Relaxed point defects in MgSnNa2S4 (P2/m)

Each is one defect in a periodic cell, named by the atoms that it adds and removes. Nearby atoms may have rearranged, and its site needn't be the most stable one. Unless it was free, the lattice is the bulk crystal's, which may come from another functional.

S in place of one Mg atom (Mg5Na12S25Sn6, charge -2), loosely relaxed in r2SCAN+rVV10:
48
Lattice="6.4648 -7.5355 0.0255 2.1328 7.5355 -6.5511 4.3319 7.5355 6.5765" pbc="T T T"
S 3.321 5.57 -5.11
S 6.561 3.869 -4.999
Na 4.385 -0.024 -3.259
Na 7.555 1.828 -3.341
Na 4.35 3.71 -3.285
Na 4.274 7.54 -3.324
Na 7.608 -1.934 -3.238
Na 7.494 5.639 -3.241
S 2.56 0.037 -1.485
S 8.463 7.4 -1.477
S 5.391 -2.041 -1.356
S 8.628 0.023 -1.414
S 5.421 1.933 -1.362
S 2.193 3.763 -1.443
S 8.624 3.774 -1.413
S 5.301 5.693 -1.384
S 11.578 5.783 -1.396
S 5.301 9.517 -1.393
Sn 3.229 -1.932 0.017
Mg 6.456 -0.01 0.004
Sn 3.274 1.872 0.048
Sn 9.673 1.939 0.045
Mg 6.452 3.789 0.012
Sn 3.235 5.638 0.008
Mg 6.422 7.571 0.015
Mg 6.531 -3.806 0.108
Mg 6.543 11.251 0.146
Sn 9.53 5.727 0.219
Sn 9.649 9.354 0.159
S 7.617 -1.86 1.429
S 1.192 1.917 1.411
S 7.57 1.91 1.442
S 4.364 0.025 1.496
S 4.335 3.808 1.509
S 10.738 3.762 1.52
S 7.43 5.627 1.498
S 4.257 7.551 1.451
S 7.438 9.359 1.524
S 10.697 7.346 1.722
Na 8.578 -3.797 3.231
Na 8.442 0.048 3.211
Na 8.539 3.812 3.307
Na 5.525 9.402 3.282
Na 5.392 1.913 3.367
Na 5.365 5.835 3.381
S 9.92 1.668 4.92
S 6.369 3.939 5.042
S 10.48 -0.132 5.802

S in place of one Mg atom (Mg5Na12S25Sn6, charge +1, atomic moments summing to 0.6 μB), relaxed in r2SCAN+rVV10:
48
Lattice="6.4648 -7.5355 0.0255 2.1328 7.5355 -6.5511 4.3319 7.5355 6.5765" pbc="T T T"
S 3.173 5.743 -5.196
S 6.409 3.785 -5.1
Na 4.303 -0.001 -3.264
Na 7.501 -1.894 -3.222
Na 7.517 1.903 -3.204
Na 4.324 3.741 -3.2
Na 7.542 5.658 -3.231
Na 4.309 7.535 -3.228
S 2.141 3.801 -1.456
S 5.291 -1.902 -1.42
S 1.99 -0.046 -1.414
S 8.626 -0.01 -1.406
S 5.369 1.849 -1.409
S 8.639 3.756 -1.433
S 5.339 5.642 -1.388
S 8.647 7.585 -1.423
S 5.329 9.448 -1.395
S 11.937 5.757 -1.312
Mg 6.473 -3.734 0.024
Sn 3.247 -1.886 0.016
S 0.007 0.006 0.002
Mg 6.468 -0.01 0.033
Sn 3.267 1.902 -0.001
Sn 9.696 1.875 0.047
Mg 6.469 3.764 0.026
Sn 9.674 5.623 0.046
Sn 3.24 5.654 0.002
Mg 6.47 7.538 0.015
Sn 9.685 9.417 0.037
Mg 6.464 11.266 0.024
S 7.607 -1.92 1.446
S 0.988 1.766 1.362
S 7.599 1.883 1.44
S 4.294 -0.06 1.475
S 10.795 3.731 1.504
S 4.298 3.775 1.483
S 7.573 5.681 1.456
S 4.311 7.54 1.455
S 10.945 7.572 1.458
S 7.64 9.429 1.47
Na 8.609 3.789 3.247
Na 8.633 -0.01 3.279
Na 5.393 1.871 3.282
Na 2.17 3.766 3.291
Na 5.416 5.628 3.253
Na 5.431 9.428 3.274
S 6.528 3.744 5.148
S 9.765 1.782 5.252

S in place of one Mg atom (Mg5Na12S25Sn6, charge -1, atomic moments summing to 0.7 μB), loosely relaxed in r2SCAN+rVV10:
48
Lattice="6.4648 -7.5355 0.0255 2.1328 7.5355 -6.5511 4.3319 7.5355 6.5765" pbc="T T T"
S 3.322 5.58 -5.154
S 6.52 3.796 -5.043
Na 7.615 -1.89 -3.275
Na 7.585 1.853 -3.303
Na 4.333 3.75 -3.268
Na 4.28 7.536 -3.334
Na 4.375 -0.018 -3.248
Na 7.506 5.647 -3.235
S 2.527 0.013 -1.512
S 5.394 -2.036 -1.368
S 8.64 0.019 -1.414
S 5.41 1.928 -1.367
S 2.189 3.771 -1.447
S 8.64 3.793 -1.403
S 5.317 5.698 -1.388
S 11.637 5.771 -1.396
S 8.513 7.494 -1.428
S 5.312 9.521 -1.387
Sn 3.244 -1.906 0.004
Mg 6.469 -0.005 0
Sn 3.266 1.86 0.013
Sn 9.688 1.919 0.047
Mg 6.452 3.788 0.012
Sn 3.242 5.649 0.011
Mg 6.413 7.571 0.026
Mg 6.547 -3.78 0.11
Mg 6.528 11.257 0.14
Sn 9.556 5.717 0.197
Sn 9.608 9.366 0.189
S 7.609 -1.867 1.43
S 1.184 1.896 1.371
S 7.588 1.914 1.434
S 4.364 0.001 1.483
S 4.319 3.795 1.487
S 10.748 3.767 1.527
S 7.461 5.642 1.483
S 4.268 7.555 1.474
S 7.469 9.38 1.533
S 10.664 7.46 1.662
Na 8.572 -3.824 3.211
Na 8.449 0.017 3.188
Na 5.384 1.905 3.328
Na 8.555 3.823 3.271
Na 5.454 9.388 3.344
Na 5.398 5.748 3.383
S 9.72 1.649 5.061
S 6.452 3.809 5.097
S 10.463 -0.111 5.862

Na in place of one S atom (Mg6Na13S23Sn6, charge +1), loosely relaxed in r2SCAN+rVV10:
48
Lattice="6.4648 -7.5355 0.0255 2.1328 7.5355 -6.5511 4.3319 7.5355 6.5765" pbc="T T T"
Mg 8.555 0.059 -6.498
S 6.326 3.746 -5.101
S 3.325 5.768 -5.057
Na 7.452 5.683 -3.291
Na 4.172 7.506 -3.29
Na 7.437 -1.88 -3.223
Na 7.481 1.881 -3.229
Na 4.259 3.782 -3.213
Na 6.271 9.355 -1.574
S 8.537 -0.124 -1.534
S 8.544 3.916 -1.518
S 5.251 -1.892 -1.363
S 2.119 0.011 -1.4
S 5.281 1.901 -1.402
S 2.134 3.752 -1.418
S 8.493 7.566 -1.424
S 11.781 5.547 -1.341
S 5.311 5.785 -1.348
Sn 9.896 1.859 -0.195
Mg 6.419 -3.768 0.045
Sn 3.233 -1.826 0.041
Mg 6.479 0.03 -0.039
Sn 3.201 1.92 0.038
Mg 6.491 3.724 -0.021
Sn 3.169 5.7 0.014
Sn 9.625 9.399 -0.003
Sn 9.686 5.543 0.062
Mg 6.513 11.613 0.329
Mg 6.505 7.17 0.386
S 7.836 1.86 1.225
S 7.396 9.401 1.276
S 7.522 -1.837 1.401
S 4.299 0.082 1.518
S 1.104 1.918 1.47
S 4.292 3.739 1.491
S 10.668 7.542 1.45
S 10.831 3.854 1.568
S 7.661 5.487 1.571
S 4.314 7.401 1.557
Na 5.944 1.914 2.892
Na 8.464 -3.577 3.191
Na 8.635 -0.047 3.31
Na 8.583 7.54 3.344
Na 5.315 9.4 3.301
Na 8.698 3.702 3.352
Na 5.374 5.617 3.354
S 6.341 3.709 5.124
S 9.609 1.858 5.194

Na in place of one S atom (Mg6Na13S23Sn6, charge +3), loosely relaxed in r2SCAN+rVV10:
48
Lattice="6.4648 -7.5355 0.0255 2.1328 7.5355 -6.5511 4.3319 7.5355 6.5765" pbc="T T T"
Mg 2.18 7.577 -6.477
S 6.418 3.772 -5.101
S 3.245 5.641 -5.148
Na 4.287 7.152 -3.422
Na 7.449 1.876 -3.283
Na 4.288 3.709 -3.285
Na 7.519 5.635 -3.277
Na 7.493 -1.894 -3.219
Na 4.434 9.695 -2.317
S 5.306 -1.867 -1.425
S 2.154 0.016 -1.385
S 8.861 0.19 -1.447
S 5.32 1.93 -1.385
S 8.714 3.647 -1.387
S 2.175 3.788 -1.436
S 5.392 5.737 -1.363
S 8.637 7.452 -1.426
S 5.342 12.918 -1.438
Mg 6.35 0.056 -0.063
Mg 6.455 -3.72 0.004
Sn 3.249 -1.88 -0.002
Sn 3.238 1.909 0.043
Mg 6.433 3.774 0.034
Sn 9.747 5.595 0.017
Sn 3.258 5.656 -0.03
Sn 9.727 9.388 0.009
Mg 6.649 7.273 0.218
Mg 6.624 11.406 0.152
Sn 9.41 1.852 0.392
S 7.565 -1.667 1.243
S 7.548 9.354 1.293
S 10.839 3.618 1.42
S 4.344 7.581 1.425
S 4.285 0.026 1.499
S 4.285 3.814 1.509
S 7.707 5.5 1.493
S 10.785 7.471 1.462
S 7.405 1.88 1.565
S 1.214 1.958 1.559
Na 8.454 -3.213 2.975
Na 5.524 1.836 3.326
Na 5.464 5.649 3.339
Na 8.626 7.531 3.31
Na 5.469 9.398 3.344
Na 8.683 0.003 3.38
Na 8.686 3.733 3.399
S 6.483 3.719 5.122
S 9.716 1.834 5.234

Na in place of one S atom (Mg6Na13S23Sn6, charge -1), relaxed in r2SCAN+rVV10:
48
Lattice="6.4648 -7.5355 0.0255 2.1328 7.5355 -6.5511 4.3319 7.5355 6.5765" pbc="T T T"
Mg 8.557 0.061 -6.493
S 6.434 3.887 -5.041
S 3.339 5.786 -5.029
Na 7.462 1.891 -3.27
Na 7.458 5.685 -3.282
Na 4.219 7.529 -3.265
Na 7.457 -1.939 -3.209
Na 4.277 3.771 -3.242
S 8.521 -0.094 -1.57
S 8.546 3.888 -1.502
S 8.371 7.476 -1.477
Na 6.344 9.448 -1.468
S 5.268 -1.876 -1.406
S 2.139 -0.007 -1.382
S 5.293 1.904 -1.413
S 2.129 3.722 -1.422
S 5.342 5.777 -1.352
S 11.768 5.527 -1.345
Sn 9.896 1.863 -0.208
Mg 6.479 0.013 -0.058
Mg 6.414 -3.777 0.025
Sn 3.237 -1.895 0.011
Sn 3.198 1.904 0.041
Mg 6.48 3.727 -0.016
Sn 3.16 5.702 -0.005
Sn 9.66 9.389 0.015
Sn 9.665 5.602 0.071
Mg 6.496 7.184 0.374
Mg 6.51 11.638 0.369
S 7.821 1.848 1.232
S 7.192 9.4 1.323
S 7.483 -1.853 1.396
S 4.312 0.078 1.478
S 1.106 1.916 1.493
S 4.304 3.681 1.522
S 10.787 3.844 1.526
S 4.301 7.413 1.537
S 10.77 7.413 1.541
S 7.614 5.473 1.582
Na 5.923 1.873 2.912
Na 8.458 -3.583 3.181
Na 8.644 -0.031 3.346
Na 5.33 5.657 3.318
Na 8.578 7.56 3.292
Na 5.314 9.395 3.285
Na 8.698 3.687 3.38
S 9.81 1.863 5.143
S 6.271 3.864 5.083

Na in place of one S atom (Mg6Na13S23Sn6, charge -3), loosely relaxed in r2SCAN+rVV10:
48
Lattice="6.4648 -7.5355 0.0255 2.1328 7.5355 -6.5511 4.3319 7.5355 6.5765" pbc="T T T"
S 6.345 3.773 -5.101
S 6.456 0.16 -4.993
S 3.32 5.786 -4.983
Na 7.449 -1.885 -3.232
Na 7.457 1.913 -3.241
Na 4.269 3.823 -3.153
Na 7.464 5.685 -3.234
Na 4.222 7.543 -3.236
S 8.481 -0.056 -1.605
S 8.469 3.727 -1.587
Na 6.262 9.71 -1.646
S 2.012 3.582 -1.509
S 8.28 7.827 -1.54
S 5.551 12.951 -1.454
S 5.298 -1.899 -1.426
S 2.126 -0.008 -1.386
S 5.264 1.906 -1.38
S 5.478 5.811 -1.45
Sn 9.882 1.842 -0.26
Mg 6.49 0.001 -0.05
Mg 6.422 -3.762 0.046
Sn 3.248 -1.86 0.012
Sn 3.174 1.937 0.047
Mg 6.486 3.763 0.005
Sn 9.662 5.553 0.037
Sn 3.183 5.702 0.027
Sn 9.639 9.359 0.015
Mg 12.871 7.535 0.081
Mg 6.517 7.188 0.337
Mg 6.526 11.638 0.416
S 7.854 1.839 1.223
S 7.408 9.415 1.329
S 7.299 -1.832 1.486
S 4.273 0.036 1.457
S 1.074 1.892 1.462
S 10.855 3.796 1.603
S 4.388 7.534 1.587
S 4.331 3.511 1.667
S 7.463 5.451 1.684
Na 5.968 1.841 2.873
Na 8.415 -3.557 3.167
Na 8.655 -0.116 3.326
Na 8.718 3.686 3.323
Na 5.367 5.618 3.298
Na 8.587 7.507 3.301
Na 5.32 9.363 3.286
S 9.644 1.82 5.19
S 6.447 3.775 5.179

Na in place of one S atom (Mg6Na13S23Sn6, charge -2, atomic moments summing to 0.6 μB), relaxed in r2SCAN+rVV10:
48
Lattice="6.4648 -7.5355 0.0255 2.1328 7.5355 -6.5511 4.3319 7.5355 6.5765" pbc="T T T"
S 6.369 3.771 -5.095
S 3.326 5.797 -4.978
Na 7.427 -1.89 -3.261
Na 7.466 1.879 -3.233
Na 4.287 3.79 -3.192
Na 7.466 5.681 -3.247
Na 4.227 7.542 -3.242
S 8.516 -0.116 -1.566
S 8.456 3.736 -1.604
S 8.262 7.801 -1.556
Na 6.241 9.698 -1.582
S 2.079 3.696 -1.461
S 5.548 12.954 -1.45
S 5.294 -1.895 -1.405
S 2.126 0.001 -1.389
S 5.273 1.895 -1.385
S 5.377 5.769 -1.39
Sn 9.869 1.891 -0.232
Mg 6.42 -3.778 0.036
Sn 3.246 -1.866 0.028
Mg 6.486 0.007 -0.049
Sn 3.18 1.922 0.034
Mg 6.5 3.742 0
Sn 9.658 5.559 0.032
Sn 3.169 5.707 0.011
Sn 9.636 9.354 0.016
Mg 12.876 7.538 0.074
Mg 6.526 7.188 0.342
Mg 6.538 11.643 0.421
S 7.834 1.825 1.236
S 7.396 9.414 1.34
S 7.432 -1.849 1.442
S 4.3 0.05 1.479
S 1.09 1.898 1.461
S 4.298 3.645 1.546
S 4.335 7.459 1.546
S 10.857 3.768 1.596
S 10.792 7.674 1.565
S 7.46 5.441 1.673
Na 5.914 1.915 2.859
Na 8.433 -3.579 3.188
Na 8.711 3.698 3.328
Na 5.376 5.617 3.316
Na 8.587 7.498 3.294
Na 5.325 9.37 3.301
Na 8.642 -0.097 3.352
S 9.652 1.831 5.178
S 6.423 3.764 5.195

Na in place of one Sn atom (Mg6Na13S24Sn5, charge -3), relaxed in r2SCAN+rVV10:
48
Lattice="6.4648 -7.5355 0.0255 2.1328 7.5355 -6.5511 4.3319 7.5355 6.5765" pbc="T T T"
S 6.385 3.777 -5.139
S 3.249 5.618 -5.126
Na 7.534 1.885 -3.254
Na 7.542 5.584 -3.264
Na 4.291 7.589 -3.338
Na 7.524 -1.811 -3.24
Na 4.306 0.052 -3.173
Na 4.311 3.719 -3.191
S 5.53 1.882 -1.496
S 2.089 3.914 -1.534
S 5.325 -1.919 -1.391
S 8.682 -0.003 -1.363
S 8.662 3.788 -1.395
S 5.353 5.689 -1.403
S 8.62 7.544 -1.441
S 5.338 9.442 -1.382
S 11.779 5.656 -1.344
Sn 3.237 -1.767 0.024
Mg 0.068 0.061 0.049
Mg 6.403 0.052 -0.01
Na 3.233 1.884 0.011
Mg 6.4 3.712 -0.025
Sn 3.232 5.539 0
Sn 9.7 5.652 0.037
Mg 6.46 7.531 0.021
Sn 9.696 9.443 0.016
Mg 6.472 11.312 0.028
Mg 6.529 -3.815 0.059
Sn 9.704 1.867 0.059
S 7.609 -1.845 1.439
S 7.62 5.653 1.418
S 7.597 9.4 1.43
S 7.406 -5.644 1.544
S 7.617 1.908 1.465
S 10.78 3.763 1.518
S 4.381 3.92 1.529
S 10.733 7.519 1.467
S 4.326 7.59 1.478
S 4.379 -0.142 1.557
Na 5.337 1.891 3.209
Na 2.162 3.722 3.198
Na 8.64 -0.012 3.296
Na 8.623 3.785 3.33
Na 5.399 5.652 3.3
Na 5.466 9.418 3.389
S 6.473 3.717 5.122
S 6.417 7.387 5.07
S 9.649 1.864 5.159

Na in place of one Sn atom (Mg6Na13S24Sn5, charge -2, atomic moments summing to 0.6 μB), relaxed in r2SCAN+rVV10:
48
Lattice="6.4648 -7.5355 0.0255 2.1328 7.5355 -6.5511 4.3319 7.5355 6.5765" pbc="T T T"
S 6.415 3.755 -5.126
S 3.256 5.627 -5.137
Na 7.534 1.886 -3.251
Na 7.534 5.601 -3.262
Na 4.289 7.564 -3.314
Na 7.532 -1.83 -3.242
Na 4.302 0.043 -3.191
Na 4.312 3.745 -3.214
S 5.547 1.884 -1.478
S 2.114 3.904 -1.523
S 5.326 -1.903 -1.397
S 8.652 0.015 -1.378
S 8.644 3.777 -1.404
S 11.768 5.642 -1.353
S 5.345 5.681 -1.389
S 8.62 7.541 -1.439
S 5.329 9.437 -1.382
Mg 6.525 -3.784 0.014
Sn 3.236 -1.787 0.011
Mg 0.059 0.031 0.002
Mg 6.41 0.023 0.035
Na 3.233 1.884 0.012
Mg 6.411 3.74 0.021
Sn 3.229 5.56 0.012
Sn 9.697 5.659 0.036
Mg 6.463 7.534 0.022
Sn 9.696 9.437 0.008
Mg 6.474 11.31 0.027
Sn 9.699 1.866 0.065
S 7.606 -1.86 1.446
S 7.629 5.663 1.43
S 7.604 9.408 1.433
S 7.385 -5.647 1.526
S 4.356 -0.132 1.545
S 7.61 1.905 1.466
S 10.774 3.769 1.507
S 4.369 3.907 1.528
S 10.759 7.532 1.481
S 4.323 7.583 1.475
Na 5.341 1.884 3.224
Na 2.168 3.73 3.211
Na 8.64 -0.009 3.298
Na 8.626 3.78 3.328
Na 5.399 5.651 3.301
Na 5.457 9.426 3.374
S 6.481 3.723 5.125
S 6.432 7.401 5.069
S 9.656 1.867 5.161

Mg in place of one S atom (Mg7Na12S23Sn6, charge +2), relaxed in r2SCAN+rVV10:
48
Lattice="6.4648 -7.5355 0.0255 2.1328 7.5355 -6.5511 4.3319 7.5355 6.5765" pbc="T T T"
Mg 8.545 0.095 -6.489
S 6.281 3.745 -5.133
S 3.354 5.83 -5.015
Na 7.486 1.891 -3.259
Na 7.481 5.648 -3.3
Na 4.293 7.597 -3.267
Na 7.439 -1.855 -3.212
Na 4.265 3.804 -3.206
S 8.618 -0.071 -1.55
S 2.112 3.752 -1.466
S 8.631 3.871 -1.504
S 8.331 7.632 -1.482
S 5.21 -1.92 -1.382
S 2.109 -0.009 -1.404
S 5.278 1.875 -1.429
S 5.321 5.731 -1.365
S 11.725 5.64 -1.318
Mg 6.586 9.361 -1.127
Sn 9.973 1.824 -0.214
Mg 6.519 0.033 -0.062
Mg 6.509 3.674 -0.058
Mg 6.408 -3.769 0.024
Sn 3.188 1.941 -0.001
Sn 3.167 5.667 -0.02
Sn 9.625 9.395 -0.015
Sn 3.28 -1.722 0.117
Sn 9.696 5.483 0.136
Mg 6.449 7.025 0.422
Mg 6.491 11.769 0.354
S 7.877 1.855 1.205
S 7.334 9.387 1.253
S 7.525 -1.854 1.371
S 1.104 1.936 1.44
S 4.292 3.762 1.434
S 4.342 0.1 1.493
S 4.288 7.412 1.527
S 10.618 7.548 1.45
S 10.854 3.811 1.577
S 7.665 5.426 1.594
Na 5.876 1.957 2.8
Na 8.539 -3.607 3.184
Na 8.575 -0.034 3.275
Na 8.559 7.516 3.348
Na 5.296 9.371 3.324
Na 8.68 3.662 3.356
Na 5.319 5.623 3.365
S 6.152 3.625 5.072
S 9.569 1.851 5.179

Mg in place of one S atom (Mg7Na12S23Sn6, charge +4), loosely relaxed in r2SCAN+rVV10:
48
Lattice="6.4648 -7.5355 0.0255 2.1328 7.5355 -6.5511 4.3319 7.5355 6.5765" pbc="T T T"
S 6.347 3.782 -5.097
S 3.335 5.783 -5.029
Na 7.498 1.907 -3.287
Na 7.515 5.649 -3.321
Na 4.276 7.583 -3.329
Na 7.459 -1.875 -3.201
Na 4.287 3.79 -3.231
S 8.702 0.104 -1.484
S 2.123 3.801 -1.519
S 5.216 -1.931 -1.382
S 2.129 -0.018 -1.416
S 5.284 1.892 -1.416
S 8.719 3.695 -1.435
S 11.729 5.686 -1.377
S 5.345 5.781 -1.393
S 8.519 7.444 -1.437
Mg 7.047 9.217 -0.965
Sn 3.165 5.662 -0.075
Mg 6.456 -3.736 0.023
Mg 6.408 0.004 -0.038
Sn 3.183 1.964 -0.042
Mg 6.43 3.703 -0.045
Mg 6.476 -7.444 0.067
Sn 3.285 -1.705 0.129
Sn 9.717 5.572 0.073
Sn 9.812 9.381 0.126
Sn 9.453 1.867 0.159
Mg 6.526 11.814 0.184
Mg 6.497 6.937 0.444
S 7.565 -1.795 1.336
S 10.873 3.626 1.347
S 7.494 9.29 1.332
S 1.156 1.963 1.422
S 4.275 3.888 1.391
S 4.291 7.613 1.37
S 4.31 0.098 1.501
S 7.532 1.833 1.459
S 10.74 7.484 1.52
S 7.733 5.352 1.586
Na 5.492 2.076 2.833
Na 8.547 -3.558 3.137
Na 8.589 -0.002 3.3
Na 5.373 9.391 3.345
Na 8.63 3.629 3.431
Na 5.342 5.662 3.362
Na 8.609 7.484 3.361
S 6.172 3.581 5.049
S 9.629 1.857 5.209

Mg in place of one S atom (Mg7Na12S23Sn6, charge -2), loosely relaxed in r2SCAN+rVV10:
48
Lattice="6.4648 -7.5355 0.0255 2.1328 7.5355 -6.5511 4.3319 7.5355 6.5765" pbc="T T T"
S 3.128 5.723 -5.165
S 6.309 3.799 -5.102
Na 7.377 -1.744 -3.574
Na 7.695 2.195 -3.524
Na 4.269 0.108 -3.272
Na 4.101 3.988 -3.292
Na 7.449 5.744 -3.242
Na 4.1 7.605 -3.15
S 7.862 0.379 -1.727
S 1.811 3.753 -1.741
S 8.566 3.906 -1.464
S 5.474 9.435 -1.477
S 5.272 -1.657 -1.364
S 5.542 5.545 -1.423
S 11.767 5.726 -1.424
S 8.608 7.607 -1.433
Mg 7.764 -1.727 -0.786
Sn 3.303 1.994 -0.194
Sn 9.612 1.844 -0.058
Sn 3.111 -1.76 0.025
Sn 9.7 5.689 -0.035
Mg 6.514 7.665 0.024
Sn 9.605 9.49 0.001
Mg 6.382 11.326 -0.017
Mg 6.312 -3.929 0.085
Mg 6.633 3.98 0.249
Sn 3.709 5.771 0.246
Mg 6.219 0.144 0.42
S 1.201 1.921 1.298
S 10.734 3.892 1.445
S 10.73 7.684 1.407
S 7.265 -1.901 1.54
S 7.329 1.978 1.542
S 7.689 5.818 1.483
S 7.587 9.512 1.48
S 4.111 -0.007 1.609
S 4.438 3.866 1.609
S 4.591 7.538 1.691
Na 8.604 0.027 3.195
Na 5.277 9.478 3.233
Na 5.33 1.906 3.328
Na 2.192 3.805 3.263
Na 8.603 3.851 3.301
Na 5.435 5.629 3.371
S 6.386 7.49 5.027
S 9.551 1.957 5.129
S 6.445 3.823 5.15
Mg 10.765 0.072 6.516

Mg in place of one S atom (Mg7Na12S23Sn6, charge +3, atomic moments summing to 0.5 μB), loosely relaxed in r2SCAN+rVV10:
48
Lattice="6.4648 -7.5355 0.0255 2.1328 7.5355 -6.5511 4.3319 7.5355 6.5765" pbc="T T T"
Mg 8.568 0.094 -6.487
S 6.297 3.762 -5.132
S 3.344 5.816 -5.019
Na 7.478 1.895 -3.285
Na 7.494 5.632 -3.314
Na 4.293 7.604 -3.291
Na 7.45 -1.859 -3.221
Na 4.273 3.798 -3.221
S 8.659 0.006 -1.519
S 2.115 3.776 -1.493
S 8.674 3.777 -1.476
S 8.408 7.553 -1.456
S 5.222 -1.927 -1.392
S 2.105 -0.015 -1.42
S 5.277 1.887 -1.428
S 5.332 5.748 -1.379
S 11.725 5.653 -1.339
Mg 6.743 9.308 -1.083
Mg 6.461 0.018 -0.056
Mg 6.469 3.687 -0.05
Mg 6.422 -3.759 0.016
Sn 3.185 1.941 -0.022
Sn 9.712 1.853 -0.024
Sn 3.168 5.648 -0.041
Sn 9.684 9.399 0.014
Sn 3.282 -1.708 0.112
Sn 9.692 5.537 0.097
Mg 6.51 11.772 0.3
Mg 6.473 6.996 0.425
S 7.71 1.845 1.313
S 7.377 9.36 1.263
S 7.541 -1.834 1.351
S 1.124 1.951 1.424
S 4.285 3.803 1.415
S 4.33 0.099 1.499
S 10.839 3.731 1.478
S 4.281 7.511 1.453
S 10.653 7.53 1.472
S 7.689 5.4 1.589
Na 5.728 1.982 2.826
Na 8.549 -3.592 3.162
Na 8.568 -0.023 3.282
Na 5.327 9.387 3.339
Na 8.66 3.646 3.388
Na 5.318 5.641 3.355
Na 8.578 7.502 3.355
S 6.168 3.609 5.06
S 9.594 1.847 5.184

Sn in place of one S atom (Mg6Na12S23Sn7, charge -2), loosely relaxed in r2SCAN+rVV10:
48
Lattice="6.4648 -7.5355 0.0255 2.1328 7.5355 -6.5511 4.3319 7.5355 6.5765" pbc="T T T"
Mg 2.157 7.544 -6.516
S 6.405 3.769 -5.108
S 3.264 5.642 -5.132
Na 7.397 -2.103 -3.469
Na 7.484 2.119 -3.395
Na 4.443 7.535 -3.282
Na 4.342 -0.001 -3.234
Na 4.296 3.802 -3.197
Na 7.494 5.685 -3.23
Na 4.322 11.281 -3.231
Sn 8.437 -0.025 -1.675
S 2.138 -0.037 -1.48
S 2.045 3.782 -1.536
S 8.621 3.859 -1.433
S 5.449 5.621 -1.403
S 8.64 7.569 -1.427
S 5.476 9.43 -1.424
S 5.357 -1.866 -1.329
S 5.471 1.772 -1.33
S 11.831 5.665 -1.346
Sn 3.207 1.949 -0.078
Sn 3.202 -1.879 -0.028
Sn 9.687 1.813 -0.025
Sn 3.218 5.729 0.043
Sn 9.685 5.67 -0.023
Mg 6.464 7.528 0.019
Sn 9.693 9.419 0.022
Mg 6.489 11.274 -0.006
Mg 6.488 -3.74 0.07
Mg 6.504 3.756 0.053
Mg 6.366 -0.026 0.32
S 1.152 1.875 1.431
S 10.729 3.684 1.404
S 4.301 3.894 1.444
S 4.226 0.003 1.49
S 7.646 5.657 1.457
S 10.768 7.532 1.476
S 7.632 9.425 1.461
S 7.498 -1.929 1.612
S 7.511 1.905 1.579
S 4.403 7.563 1.567
Na 8.66 0.008 3.306
Na 5.367 1.909 3.266
Na 8.633 3.732 3.32
Na 5.419 5.655 3.293
Na 5.405 9.408 3.31
S 6.496 3.728 5.093
S 9.674 1.892 5.219

Sn in place of one S atom (Mg6Na12S23Sn7, charge -1, atomic moments summing to 0.5 μB), loosely relaxed in r2SCAN+rVV10:
48
Lattice="6.4648 -7.5355 0.0255 2.1328 7.5355 -6.5511 4.3319 7.5355 6.5765" pbc="T T T"
Mg 8.603 0.005 -6.501
S 6.406 3.802 -5.108
S 3.269 5.647 -5.148
Na 7.429 -2.122 -3.432
Na 7.467 2.109 -3.388
Na 4.334 0.015 -3.25
Na 4.466 7.527 -3.297
Na 4.297 3.812 -3.223
Na 7.521 5.675 -3.221
Na 4.312 11.29 -3.226
Sn 8.505 -0.05 -1.633
S 2.162 -0.028 -1.459
S 2.114 3.662 -1.493
S 8.626 3.835 -1.431
S 5.446 5.627 -1.402
S 8.643 7.573 -1.433
S 5.445 9.421 -1.427
S 5.346 -1.85 -1.348
S 5.353 1.862 -1.341
S 11.813 5.663 -1.345
Sn 3.213 -1.889 -0.018
Sn 9.685 1.838 0.011
Sn 3.201 1.906 -0.039
Mg 6.503 3.776 0.045
Sn 9.672 5.662 -0.019
Mg 6.462 7.535 0.014
Sn 9.694 9.421 0.023
Mg 6.477 11.275 -0.014
Mg 6.488 -3.731 0.056
Sn 3.259 5.699 0.058
Mg 6.353 0.003 0.303
S 1.15 1.88 1.419
S 10.738 3.69 1.426
S 4.268 3.817 1.428
S 7.631 9.436 1.437
S 4.23 0.018 1.48
S 7.641 5.67 1.454
S 10.762 7.525 1.483
S 7.513 -1.915 1.571
S 7.513 1.915 1.554
S 4.396 7.541 1.57
Na 8.656 0.009 3.305
Na 5.38 1.919 3.297
Na 8.635 3.754 3.313
Na 5.405 5.643 3.282
Na 5.402 9.378 3.29
S 6.509 3.787 5.102
S 9.67 1.904 5.221

Sn in place of one Na atom (Mg6Na11S24Sn7, charge +1), loosely relaxed in r2SCAN+rVV10:
48
Lattice="6.4648 -7.5355 0.0255 2.1328 7.5355 -6.5511 4.3319 7.5355 6.5765" pbc="T T T"
Mg 8.594 0.004 -6.506
S 3.279 5.66 -5.141
S 6.437 3.793 -5.049
Na 4.276 3.78 -3.273
Na 7.542 5.704 -3.266
Na 4.319 7.53 -3.267
Na 7.527 -1.929 -3.245
Sn 7.526 1.883 -3.245
S 8.632 -0.023 -1.459
S 5.361 1.873 -1.454
S 8.627 3.777 -1.47
S 5.307 -1.892 -1.377
S 2.145 0.041 -1.435
S 2.165 3.719 -1.425
S 5.322 5.648 -1.396
S 8.634 7.538 -1.427
S 5.317 9.417 -1.385
S 11.795 5.66 -1.342
Mg 6.465 -3.757 0.046
Sn 3.205 -1.849 -0.012
Mg 6.47 -0.01 -0.005
Sn 3.227 1.888 0.008
Sn 9.726 1.885 0.048
Mg 6.475 3.767 -0.004
Sn 3.26 5.61 0.025
Sn 9.697 5.65 0.032
Mg 6.471 7.536 0.016
Sn 9.668 9.426 0.015
Mg 6.467 11.304 0.025
S 7.626 -1.874 1.419
S 4.302 0.051 1.434
S 7.614 1.872 1.382
S 7.602 5.644 1.413
S 7.615 9.421 1.431
S 1.107 1.897 1.466
S 4.33 3.726 1.453
S 10.77 3.767 1.497
S 4.305 7.522 1.461
S 10.768 7.528 1.532
Na 8.642 0.01 3.318
Na 5.416 1.886 3.313
Na 2.198 3.788 3.287
Na 8.625 3.757 3.3
Na 5.399 5.652 3.298
Na 8.6 7.514 3.306
Na 5.38 9.412 3.285
S 6.495 3.782 5.126
S 9.647 1.896 5.239
